Relaxed structures: Cmcm CaPtO3(010) on Pnma LaScO3(111)

3 cells of CaPtO3(010) on 1 of LaScO3(111), with [10-1] along [10-1]; the film is strained by +4.8% and +0.8% in the plane and −2.4% along its normal. The learned potential PET-MAD placed the film on the substrate, for up to three pairs of terminations. DFT then relaxed up to 6 Å on each side of the interface, with the rest of the substrate held and the rest of the film rigid, and the same atoms of each slab alone.

The strained slab of Cmcm CaPtO3(010) alone (30 Ca, 90 O and 30 Pt atoms), relaxed in r2SCAN+rVV10:
150
Lattice="8.1028 0 0 3.971 9.041 0 0 0 38.4" pbc="T T F"
Ca 4.021 0.002 7.589
Ca 5.344 3.016 7.589
Ca 6.668 6.029 7.59
O 2.077 0.864 8.359
O 7.288 2.154 8.359
O 3.4 3.877 8.359
O 8.612 5.168 8.359
O 4.724 6.891 8.359
O 9.935 8.181 8.359
O 4.682 1.509 8.891
O 6.006 4.523 8.891
O 7.33 7.537 8.891
Pt 6.425 0.735 9.595
Pt 2.94 2.283 9.594
Pt 7.749 3.748 9.595
Pt 4.263 5.296 9.594
Pt 9.072 6.762 9.595
Pt 5.587 8.31 9.594
O 8.072 0.002 10.395
O 9.396 3.016 10.395
O 10.719 6.029 10.395
O 2.584 0.641 10.828
O 6.781 2.376 10.829
O 3.908 3.655 10.828
O 8.105 5.39 10.829
O 5.232 6.669 10.828
O 9.428 8.404 10.829
Ca 4.682 1.508 11.989
Ca 8.734 1.508 12.001
Ca 6.006 4.521 11.989
Ca 10.058 4.522 12.001
Ca 7.329 7.535 11.989
Ca 11.382 7.536 12.001
O 6.672 0.632 13.159
O 2.693 2.386 13.158
O 7.996 3.646 13.159
O 4.017 5.4 13.158
O 9.319 6.66 13.159
O 5.341 8.413 13.158
O 4.02 0 13.593
O 5.343 3.014 13.593
O 6.667 6.027 13.593
Pt 2.326 0.755 14.393
Pt 7.04 2.263 14.392
Pt 3.65 3.769 14.393
Pt 8.364 5.277 14.392
Pt 4.974 6.782 14.393
Pt 9.688 8.29 14.392
O 8.737 1.512 15.192
O 10.06 4.526 15.192
O 11.384 7.54 15.192
O 6.083 0.88 15.627
O 3.28 2.14 15.626
O 7.407 3.894 15.627
O 4.603 5.154 15.626
O 8.73 6.907 15.627
O 5.927 8.167 15.626
Ca 4.018 0.002 16.804
Ca 8.073 0.006 16.791
Ca 5.342 3.015 16.804
Ca 9.397 3.019 16.791
Ca 6.666 6.029 16.804
Ca 10.721 6.033 16.791
O 2.031 0.879 17.965
O 7.334 2.139 17.967
O 3.355 3.893 17.965
O 8.658 5.153 17.967
O 4.679 6.906 17.965
O 9.981 8.166 17.967
O 4.682 1.507 18.401
O 6.005 4.521 18.401
O 7.329 7.534 18.401
Pt 6.378 0.756 19.2
Pt 2.988 2.262 19.201
Pt 7.702 3.77 19.2
Pt 4.312 5.276 19.201
Pt 9.026 6.783 19.2
Pt 5.636 8.289 19.201
O 8.075 0.005 20
O 9.398 3.019 20
O 10.722 6.033 20
O 2.618 0.633 20.434
O 6.745 2.387 20.435
O 3.941 3.647 20.434
O 8.068 5.401 20.435
O 5.265 6.66 20.434
O 9.392 8.414 20.435
Ca 4.68 1.508 21.612
Ca 8.735 1.512 21.598
Ca 6.004 4.522 21.612
Ca 10.059 4.526 21.598
Ca 7.328 7.536 21.612
Ca 11.383 7.54 21.598
O 6.672 0.632 22.774
O 2.693 2.386 22.773
O 7.996 3.646 22.774
O 4.017 5.4 22.773
O 9.319 6.66 22.774
O 5.341 8.413 22.773
O 4.02 0 23.209
O 5.343 3.014 23.209
O 6.667 6.027 23.209
Pt 2.326 0.755 24.008
Pt 7.04 2.263 24.008
Pt 3.65 3.769 24.008
Pt 8.364 5.277 24.008
Pt 4.974 6.782 24.008
Pt 9.688 8.29 24.008
O 8.737 1.512 24.808
O 10.06 4.526 24.808
O 11.384 7.54 24.808
O 6.083 0.88 25.242
O 3.28 2.14 25.241
O 7.407 3.894 25.242
O 4.603 5.154 25.241
O 8.73 6.907 25.242
O 5.927 8.167 25.241
Ca 4.019 0.002 26.408
Ca 8.073 0.006 26.41
Ca 5.343 3.015 26.408
Ca 9.397 3.02 26.41
Ca 6.666 6.029 26.408
Ca 10.721 6.033 26.41
O 2.075 0.868 27.584
O 7.293 2.155 27.585
O 3.398 3.882 27.584
O 8.616 5.168 27.585
O 4.722 6.896 27.584
O 9.94 8.182 27.585
O 4.681 1.508 28.019
O 6.005 4.521 28.019
O 7.328 7.535 28.019
Pt 6.33 0.78 28.819
Pt 3.038 2.243 28.819
Pt 7.654 3.794 28.819
Pt 4.362 5.256 28.819
Pt 8.977 6.808 28.819
Pt 5.686 8.27 28.819
O 8.072 0.001 29.53
O 9.395 3.015 29.53
O 10.719 6.028 29.53
O 2.571 0.652 30.056
O 6.793 2.375 30.056
O 3.895 3.666 30.056
O 8.117 5.389 30.056
O 5.219 6.68 30.056
O 9.44 8.402 30.056
Ca 8.732 1.509 30.84
Ca 10.056 4.523 30.84
Ca 11.38 7.536 30.84

The interface (30 Ca, 20 La, 150 O, 30 Pt and 20 Sc atoms), relaxed in r2SCAN+rVV10:
250
Lattice="8.1028 0 0 3.971 9.041 0 0 0 56" pbc="T T F"
La 10.131 6.595 7.145
O 9.725 4.207 7.368
O 3.479 1.61 7.471
O 8.352 7.85 7.624
Sc 3.683 3.563 7.79
O 5.817 3.214 7.858
O 11.465 8.451 7.856
Sc 7.79 3.704 7.957
O 3.959 5.556 8.347
La 5.648 0.859 8.49
La 1.924 0.751 8.784
O 7.576 5.155 9.224
O 8.274 2.324 9.251
O 9.843 6.764 9.448
Sc 7.846 7.221 9.531
Sc 3.752 7.309 9.578
O 3.438 3.139 9.747
O 5.787 7.516 9.91
O 4.022 0.233 10.031
La 5.507 4.634 10.316
La 9.816 4.629 10.42
O 11.327 8.936 10.733
O 5.825 2.41 11.216
O 3.555 5.952 11.198
Sc 7.827 1.8 11.313
Sc 3.818 1.805 11.368
O 1.785 1.29 11.46
O 8.105 6.78 11.6
O 8.394 3.731 12.052
La 6.021 8.099 12.368
La 9.985 8.059 12.447
O 5.829 5.229 12.629
O 3.549 3.398 12.726
O 4.223 0.542 12.962
Sc 3.81 5.444 13.154
Sc 7.862 5.444 13.154
O 7.529 1.306 13.346
O 4.071 7.49 13.582
O 9.894 5.659 13.679
La 1.6 2.79 13.94
La 5.739 2.83 13.861
O 7.333 7.129 14.302
O 1.858 0.566 14.823
O 7.529 4.155 14.774
Sc 3.891 0.016 14.965
Sc 7.942 0.016 14.965
O 9.894 8.508 15.107
O 4.223 4.919 15.156
O 4.42 1.945 15.627
La 10.152 6.284 15.989
La 6.014 6.244 16.069
O 7.681 1.584 16.348
O 1.858 3.415 16.25
O 4.223 7.768 16.584
Sc 3.891 3.63 16.775
Sc 7.942 3.63 16.775
O 7.529 8.532 16.967
O 8.203 5.676 17.203
O 5.923 3.845 17.3
La 1.768 1.015 17.482
La 5.732 0.975 17.562
O 3.362 5.315 17.923
O 3.558 2.34 18.395
O 9.961 7.792 18.444
Sc 3.891 7.243 18.586
Sc 7.942 7.243 18.586
O 5.923 6.693 18.728
O 8.355 3.104 18.777
O 0.47 0.121 19.211
La 6.141 4.485 19.637
La 2.017 4.453 19.717
O 5.97 1.556 19.962
O 7.687 8.823 19.965
O 8.377 6.03 20.233
Sc 3.937 1.812 20.389
Sc 8.043 1.805 20.355
O 3.476 6.678 20.568
O 1.945 2.058 20.94
O 4.21 3.811 20.886
La 5.773 8.129 21.15
La 9.844 8.193 21.121
O 7.503 3.511 21.445
O 7.814 0.382 21.857
O 5.921 5.917 21.852
Sc 3.911 5.435 22.249
O 9.997 4.813 22.348
Sc 7.982 5.435 22.251
O 4.219 1.308 22.542
O 8.413 7.341 22.926
La 6.106 2.746 23.146
La 2.29 2.663 23.228
O 6.042 8.929 23.54
Sc 0.064 0.011 23.75
O 3.771 7 23.654
O 4.345 4.138 23.79
O 7.28 4.818 24.013
Sc 8.028 8.896 24.013
O 6.082 0.097 24.214
O 8.2 2.003 24.262
La 5.588 6.145 24.944
Ca 9.995 6.8 25.131
Ca 8.336 3.801 25.658
Ca 6.958 0.942 26.081
O 7.748 7.708 26.24
O 2.252 2.912 26.405
O 4.846 8.867 26.386
O 4.944 1.754 26.542
O 3.648 5.895 26.451
O 6.318 4.629 26.574
O 9.136 5.455 26.83
O 10.307 8.111 26.951
O 7.777 2.522 27.28
Pt 4.658 0.014 27.625
Pt 1.369 1.509 27.65
Pt 2.655 4.526 27.636
Pt 7.362 6.075 27.624
Pt 3.981 7.513 27.674
Pt 5.918 3.074 27.799
O 3.011 0.739 28.421
O 5.681 6.795 28.446
O 4.25 3.78 28.527
O 8.3 7.417 28.821
O 0.364 0.128 28.879
O 5.603 1.345 28.928
O 1.723 3.139 28.868
O 6.972 4.516 28.947
O 3.021 6.148 28.903
Ca 7.744 2.267 30.033
Ca 9.061 5.285 30.049
Ca 6.319 8.289 30.042
Ca 10.368 8.293 30.043
Ca 3.648 2.244 30.076
Ca 4.977 5.308 30.068
O 4.409 0.135 31.21
O 1.609 1.395 31.212
O 5.733 3.149 31.21
O 2.932 4.409 31.212
O 7.056 6.162 31.21
O 4.256 7.422 31.212
O 7.059 0.763 31.646
O 8.383 3.776 31.646
O 9.707 6.79 31.646
Pt 0.653 0.012 32.445
Pt 5.366 1.518 32.446
Pt 1.977 3.026 32.445
Pt 6.689 4.531 32.446
Pt 3.3 6.039 32.445
Pt 8.013 7.545 32.446
O 3.673 2.275 33.245
O 4.997 5.288 33.245
O 6.321 8.302 33.245
O 1.02 1.643 33.68
O 6.319 2.903 33.679
O 2.343 4.656 33.68
O 7.643 5.916 33.679
O 3.667 7.67 33.68
O 8.966 8.93 33.679
Ca 3.01 0.768 34.843
Ca 4.334 3.782 34.843
Ca 5.657 6.796 34.843
Ca 7.058 0.764 34.857
Ca 8.382 3.778 34.857
Ca 9.705 6.792 34.857
O 5.071 1.642 36.018
O 2.27 2.902 36.019
O 6.394 4.656 36.018
O 3.594 5.915 36.019
O 7.718 7.669 36.018
O 4.918 8.929 36.019
O 7.721 2.27 36.454
O 9.045 5.283 36.454
O 10.368 8.297 36.454
Pt 4.704 0.011 37.253
Pt 1.315 1.519 37.253
Pt 6.028 3.025 37.253
Pt 2.639 4.532 37.253
Pt 7.351 6.038 37.253
Pt 3.962 7.546 37.253
O 3.011 0.768 38.052
O 4.335 3.782 38.052
O 5.659 6.795 38.052
O 0.358 0.136 38.487
O 5.657 1.396 38.486
O 1.681 3.15 38.487
O 6.981 4.41 38.486
O 3.005 6.163 38.487
O 8.304 7.423 38.486
Ca 3.672 2.275 39.651
Ca 7.72 2.271 39.664
Ca 4.996 5.289 39.651
Ca 9.043 5.285 39.664
Ca 6.319 8.303 39.651
Ca 10.367 8.299 39.664
O 4.409 0.135 40.825
O 1.609 1.395 40.827
O 5.733 3.149 40.825
O 2.932 4.409 40.827
O 7.056 6.162 40.825
O 4.256 7.422 40.827
O 7.059 0.763 41.261
O 8.383 3.776 41.261
O 9.707 6.79 41.261
Pt 0.653 0.012 42.06
Pt 5.366 1.518 42.061
Pt 1.977 3.026 42.06
Pt 6.689 4.531 42.061
Pt 3.3 6.039 42.06
Pt 8.013 7.545 42.061
O 3.673 2.275 42.86
O 4.997 5.288 42.86
O 6.321 8.302 42.86
O 1.02 1.643 43.295
O 6.319 2.903 43.294
O 2.343 4.656 43.295
O 7.643 5.916 43.294
O 3.667 7.67 43.295
O 8.966 8.93 43.294
Ca 3.01 0.769 44.462
Ca 7.058 0.764 44.46
Ca 4.334 3.783 44.462
Ca 8.382 3.778 44.46
Ca 5.657 6.796 44.462
Ca 9.706 6.792 44.46
O 5.114 1.631 45.637
O 2.229 2.917 45.638
O 6.438 4.645 45.637
O 3.553 5.931 45.638
O 7.761 7.658 45.637
O 4.876 8.945 45.638
O 7.72 2.271 46.072
O 9.044 5.284 46.072
O 10.368 8.298 46.072
Pt 1.267 1.543 46.871
Pt 6.078 3.006 46.872
Pt 2.59 4.557 46.871
Pt 7.401 6.019 46.872
Pt 3.914 7.57 46.871
Pt 8.725 9.033 46.872
O 3.008 0.764 47.583
O 4.332 3.777 47.583
O 5.656 6.791 47.583
O 0.406 0.124 48.109
O 5.611 1.415 48.109
O 1.73 3.138 48.109
O 6.934 4.429 48.109
O 3.053 6.152 48.109
O 8.258 7.443 48.109
Ca 3.669 2.272 48.893
Ca 4.993 5.285 48.893
Ca 6.316 8.299 48.893

The interface (30 Ca, 20 La, 150 O, 30 Pt and 20 Sc atoms), relaxed in r2SCAN+rVV10:
250
Lattice="8.1028 0 0 3.971 9.041 0 0 0 56" pbc="T T F"
La 6.015 2.847 7.243
O 5.693 8.608 7.385
O 5.615 0.423 7.606
O 3.308 7.054 7.567
O 4.351 4.226 7.68
Sc 11.842 9.008 7.832
Sc 3.575 0.117 7.934
O 7.335 4.806 7.883
O 7.893 1.996 8.224
La 5.473 6.299 8.337
La 9.574 6.283 8.533
O 3.363 1.611 9.127
O 7.588 7.659 9.215
Sc 3.696 3.618 9.516
Sc 7.873 3.615 9.541
O 9.835 4.222 9.579
O 5.794 3.089 9.749
O 3.891 8.666 9.801
O 4.274 5.564 10.243
La 5.989 0.916 10.578
La 1.823 0.837 10.738
O 9.813 6.988 10.817
O 7.541 5.201 10.935
O 8.19 2.352 11.189
Sc 3.714 7.244 11.347
Sc 7.802 7.232 11.334
O 3.428 3.12 11.578
O 4.079 0.238 11.79
O 5.771 7.535 11.815
La 5.578 4.583 12.107
La 9.736 4.64 12.081
O 11.304 8.944 12.496
O 5.829 2.38 13.017
O 3.397 5.969 12.967
Sc 3.81 1.831 13.159
Sc 7.862 1.831 13.159
O 1.792 1.282 13.301
O 8.194 6.734 13.35
O 8.391 3.759 13.821
La 6.021 8.099 14.183
La 9.985 8.059 14.262
O 5.829 5.229 14.444
O 3.549 3.398 14.542
O 4.223 0.542 14.777
Sc 3.81 5.444 14.969
Sc 7.862 5.444 14.969
O 7.529 1.306 15.161
O 4.071 7.49 15.397
O 9.894 5.659 15.494
La 5.739 2.83 15.676
La 1.6 2.79 15.755
O 7.333 7.129 16.117
O 1.858 0.566 16.638
O 7.529 4.155 16.589
Sc 3.891 0.016 16.78
Sc 7.942 0.016 16.78
O 9.894 8.508 16.922
O 4.223 4.919 16.971
O 4.42 1.945 17.443
La 10.152 6.284 17.804
La 6.014 6.244 17.884
O 1.858 3.415 18.066
O 7.681 1.584 18.163
O 4.223 7.768 18.399
Sc 3.891 3.63 18.591
Sc 7.942 3.63 18.591
O 7.529 8.532 18.782
O 8.203 5.676 19.018
O 5.923 3.845 19.116
La 1.776 1.026 19.318
La 5.737 0.973 19.385
O 3.403 5.32 19.751
O 3.544 2.464 20.278
O 9.962 7.782 20.314
Sc 3.891 7.244 20.416
Sc 7.923 7.255 20.379
O 8.389 3.066 20.573
O 5.903 6.684 20.593
O 0.449 0.117 21.019
La 6.105 4.393 21.434
La 2.085 4.328 21.462
O 6.005 1.678 21.62
O 7.622 8.87 21.648
O 8.281 5.777 21.81
Sc 8.022 1.788 22.227
Sc 3.93 1.79 22.294
O 3.616 6.711 22.532
O 1.95 2.024 22.797
O 4.258 3.805 22.948
La 9.895 8.386 22.929
La 5.726 8.174 22.98
O 7.522 3.454 23.49
O 7.904 0.421 23.698
Sc 8.081 5.516 23.684
O 5.907 5.802 23.854
O 4.702 1.121 24.003
O 9.985 4.915 23.969
Sc 3.887 5.409 24.095
O 7.956 7.444 24.16
Ca 5.813 2.743 24.976
La 1.333 2.772 25.134
Ca 8.092 9.001 25.774
Ca 6.681 6.136 25.968
O 4.565 5.077 26.325
O 3.277 2.039 26.495
O 7.464 3.875 26.466
O 5.925 8.178 26.515
O 6.064 0.859 26.581
O 8.783 6.848 26.635
O 1.97 4.374 26.886
O 11.37 7.494 26.877
O 8.739 1.469 26.959
Pt 7.062 2.2 27.744
Pt 3.667 3.71 27.66
Pt 4.86 6.785 27.71
Pt 2.29 0.718 27.77
Pt 8.488 5.186 27.777
Pt 9.788 8.208 27.785
O 5.368 2.979 28.506
O 6.698 5.985 28.471
O 8.005 8.985 28.532
O 4.002 5.343 28.881
O 6.738 0.602 28.983
O 2.728 2.377 28.95
O 8.059 3.546 28.972
O 9.41 6.556 29.01
O 5.302 8.353 28.968
Ca 4.708 1.462 30.093
Ca 6.049 4.479 30.068
Ca 7.362 7.465 30.089
Ca 0.645 1.468 30.162
Ca 2.009 4.446 30.156
Ca 3.307 7.476 30.189
O 2.654 0.574 31.3
O 6.778 2.328 31.299
O 3.978 3.588 31.3
O 8.102 5.341 31.299
O 5.302 6.601 31.3
O 9.426 8.355 31.299
O 1.326 2.956 31.734
O 2.649 5.969 31.734
O 3.973 8.983 31.734
Pt 6.411 0.697 32.534
Pt 3.023 2.205 32.533
Pt 7.735 3.711 32.534
Pt 4.346 5.218 32.533
Pt 9.059 6.724 32.534
Pt 5.67 8.232 32.533
O 4.719 1.454 33.333
O 6.043 4.468 33.333
O 7.366 7.481 33.333
O 2.065 0.822 33.768
O 7.365 2.082 33.767
O 3.389 3.836 33.768
O 8.688 5.095 33.767
O 4.713 6.849 33.768
O 10.012 8.109 33.767
Ca 1.324 2.957 34.945
Ca 5.379 2.961 34.931
Ca 2.648 5.971 34.945
Ca 6.703 5.975 34.931
Ca 3.972 8.985 34.945
Ca 8.027 8.989 34.931
O 6.117 0.821 36.106
O 3.316 2.081 36.108
O 7.44 3.835 36.106
O 4.64 5.095 36.108
O 8.764 6.848 36.106
O 5.963 8.108 36.108
O 0.664 1.449 36.542
O 1.988 4.462 36.542
O 3.311 7.476 36.542
Pt 2.361 0.698 37.341
Pt 7.073 2.204 37.342
Pt 3.684 3.712 37.341
Pt 8.397 5.217 37.342
Pt 5.008 6.725 37.341
Pt 9.721 8.231 37.342
O 5.381 2.961 38.141
O 6.705 5.974 38.141
O 8.028 8.988 38.141
O 6.703 0.575 38.575
O 2.727 2.329 38.576
O 8.026 3.589 38.575
O 4.051 5.342 38.576
O 9.35 6.602 38.575
O 5.374 8.356 38.576
Ca 4.718 1.454 39.739
Ca 6.041 4.468 39.739
Ca 7.365 7.482 39.739
Ca 0.662 1.45 39.753
Ca 1.986 4.464 39.753
Ca 3.31 7.478 39.753
O 2.654 0.574 40.915
O 6.778 2.328 40.914
O 3.978 3.588 40.915
O 8.102 5.341 40.914
O 5.302 6.601 40.915
O 9.426 8.355 40.914
O 1.326 2.956 41.35
O 2.649 5.969 41.35
O 3.973 8.983 41.35
Pt 6.411 0.697 42.149
Pt 3.023 2.205 42.149
Pt 7.735 3.711 42.149
Pt 4.346 5.218 42.149
Pt 9.059 6.724 42.149
Pt 5.67 8.232 42.149
O 4.719 1.454 42.949
O 6.043 4.468 42.949
O 7.366 7.481 42.949
O 2.065 0.822 43.383
O 7.365 2.082 43.382
O 3.389 3.836 43.383
O 8.688 5.095 43.382
O 4.713 6.849 43.383
O 10.012 8.109 43.382
Ca 5.379 2.962 44.489
Ca 6.703 5.976 44.489
Ca 8.027 8.989 44.489
Ca 1.325 2.957 44.613
Ca 2.649 5.971 44.613
Ca 3.973 8.984 44.613
O 6.057 0.853 45.742
O 3.378 2.052 45.743
O 7.38 3.866 45.742
O 4.701 5.065 45.743
O 8.704 6.88 45.742
O 6.025 8.079 45.743
O 0.664 1.449 46.224
O 1.987 4.463 46.224
O 3.311 7.477 46.224
Pt 2.455 0.66 46.953
Pt 6.981 2.243 46.953
Pt 3.779 3.674 46.953
Pt 8.305 5.257 46.953
Pt 5.102 6.688 46.953
Pt 9.628 8.27 46.953
O 5.378 2.955 47.782
O 6.701 5.968 47.782
O 8.025 8.982 47.782
O 6.741 0.552 48.183
O 2.695 2.355 48.183
O 8.064 3.565 48.183
O 4.019 5.369 48.183
O 9.388 6.579 48.183
O 5.342 8.383 48.183
Ca 0.669 1.457 48.778
Ca 1.992 4.471 48.778
Ca 3.316 7.485 48.778

The strained slab of Cmcm CaPtO3(010) alone (30 Ca, 90 O and 30 Pt atoms), relaxed in r2SCAN+rVV10:
150
Lattice="8.1028 0 0 3.971 9.041 0 0 0 36" pbc="T T F"
Ca 5.385 2.947 6.612
Ca 6.709 5.96 6.612
Ca 8.032 8.974 6.612
O 6.098 0.83 7.172
O 3.348 2.049 7.172
O 7.422 3.843 7.171
O 4.672 5.063 7.173
O 8.746 6.857 7.172
O 5.995 8.077 7.172
O 0.671 1.439 7.538
O 1.995 4.452 7.538
O 3.319 7.466 7.538
Pt 2.257 0.732 8.401
Pt 7.189 2.147 8.401
Pt 3.581 3.745 8.401
Pt 8.512 5.16 8.401
Pt 4.905 6.76 8.401
Pt 9.836 8.174 8.401
O 5.385 2.946 9.127
O 6.709 5.96 9.127
O 8.032 8.974 9.127
O 6.784 0.527 9.617
O 2.662 2.352 9.617
O 8.107 3.54 9.617
O 3.986 5.366 9.617
O 9.431 6.554 9.617
O 5.31 8.379 9.617
Ca 4.723 1.44 10.713
Ca 6.047 4.453 10.713
Ca 7.371 7.467 10.713
Ca 0.671 1.438 10.846
Ca 1.995 4.452 10.846
Ca 3.318 7.466 10.846
O 2.661 0.563 11.959
O 6.785 2.317 11.957
O 3.984 3.577 11.959
O 8.108 5.331 11.957
O 5.308 6.591 11.959
O 9.432 8.344 11.957
O 1.332 2.945 12.393
O 2.656 5.958 12.393
O 3.979 8.972 12.393
Pt 6.418 0.686 13.193
Pt 3.029 2.194 13.192
Pt 7.741 3.7 13.193
Pt 4.353 5.208 13.192
Pt 9.065 6.713 13.193
Pt 5.676 8.221 13.192
O 4.725 1.443 13.992
O 6.049 4.457 13.992
O 7.373 7.471 13.992
O 2.071 0.811 14.427
O 7.371 2.071 14.426
O 3.395 3.825 14.427
O 8.695 5.085 14.426
O 4.719 6.838 14.427
O 10.018 8.098 14.426
Ca 1.331 2.946 15.604
Ca 5.386 2.95 15.59
Ca 2.654 5.96 15.604
Ca 6.709 5.964 15.59
Ca 3.978 8.974 15.604
Ca 8.033 8.978 15.59
O 6.123 0.81 16.765
O 3.323 2.07 16.767
O 7.447 3.824 16.765
O 4.646 5.084 16.767
O 8.77 6.838 16.765
O 5.97 8.098 16.767
O 0.67 1.438 17.201
O 1.994 4.452 17.201
O 3.318 7.465 17.201
Pt 2.367 0.687 18
Pt 7.08 2.193 18
Pt 3.691 3.701 18
Pt 8.403 5.207 18
Pt 5.014 6.715 18
Pt 9.727 8.22 18
O 5.387 2.95 18.8
O 6.711 5.964 18.8
O 8.034 8.977 18.8
O 6.709 0.564 19.234
O 2.733 2.318 19.235
O 8.033 3.578 19.234
O 4.057 5.332 19.235
O 9.357 6.591 19.234
O 5.381 8.345 19.235
Ca 0.669 1.44 20.412
Ca 4.724 1.444 20.398
Ca 1.993 4.453 20.412
Ca 6.048 4.457 20.398
Ca 3.316 7.467 20.412
Ca 7.371 7.471 20.398
O 2.661 0.563 21.574
O 6.785 2.317 21.573
O 3.984 3.577 21.574
O 8.108 5.331 21.573
O 5.308 6.591 21.574
O 9.432 8.344 21.573
O 1.332 2.945 22.009
O 2.656 5.958 22.009
O 3.979 8.972 22.009
Pt 6.418 0.686 22.808
Pt 3.029 2.194 22.808
Pt 7.741 3.7 22.808
Pt 4.353 5.208 22.808
Pt 9.065 6.713 22.808
Pt 5.676 8.221 22.808
O 4.725 1.443 23.607
O 6.049 4.457 23.607
O 7.373 7.471 23.607
O 2.071 0.811 24.042
O 7.371 2.071 24.041
O 3.395 3.825 24.042
O 8.695 5.085 24.041
O 4.719 6.838 24.042
O 10.018 8.098 24.041
Ca 5.386 2.951 25.148
Ca 6.709 5.965 25.148
Ca 8.033 8.979 25.148
Ca 1.332 2.946 25.272
Ca 2.655 5.96 25.272
Ca 3.979 8.973 25.272
O 6.063 0.842 26.401
O 3.384 2.041 26.402
O 7.387 3.856 26.401
O 4.708 5.054 26.402
O 8.711 6.869 26.401
O 6.031 8.068 26.402
O 0.67 1.438 26.883
O 1.994 4.452 26.883
O 3.317 7.466 26.883
Pt 2.461 0.65 27.612
Pt 6.987 2.232 27.612
Pt 3.785 3.663 27.612
Pt 8.311 5.246 27.612
Pt 5.109 6.677 27.612
Pt 9.635 8.26 27.612
O 5.384 2.944 28.441
O 6.708 5.958 28.441
O 8.031 8.971 28.441
O 6.747 0.541 28.842
O 2.701 2.345 28.842
O 8.071 3.554 28.842
O 4.025 5.358 28.842
O 9.394 6.568 28.842
O 5.349 8.372 28.842
Ca 0.675 1.446 29.437
Ca 1.999 4.46 29.437
Ca 3.322 7.474 29.437
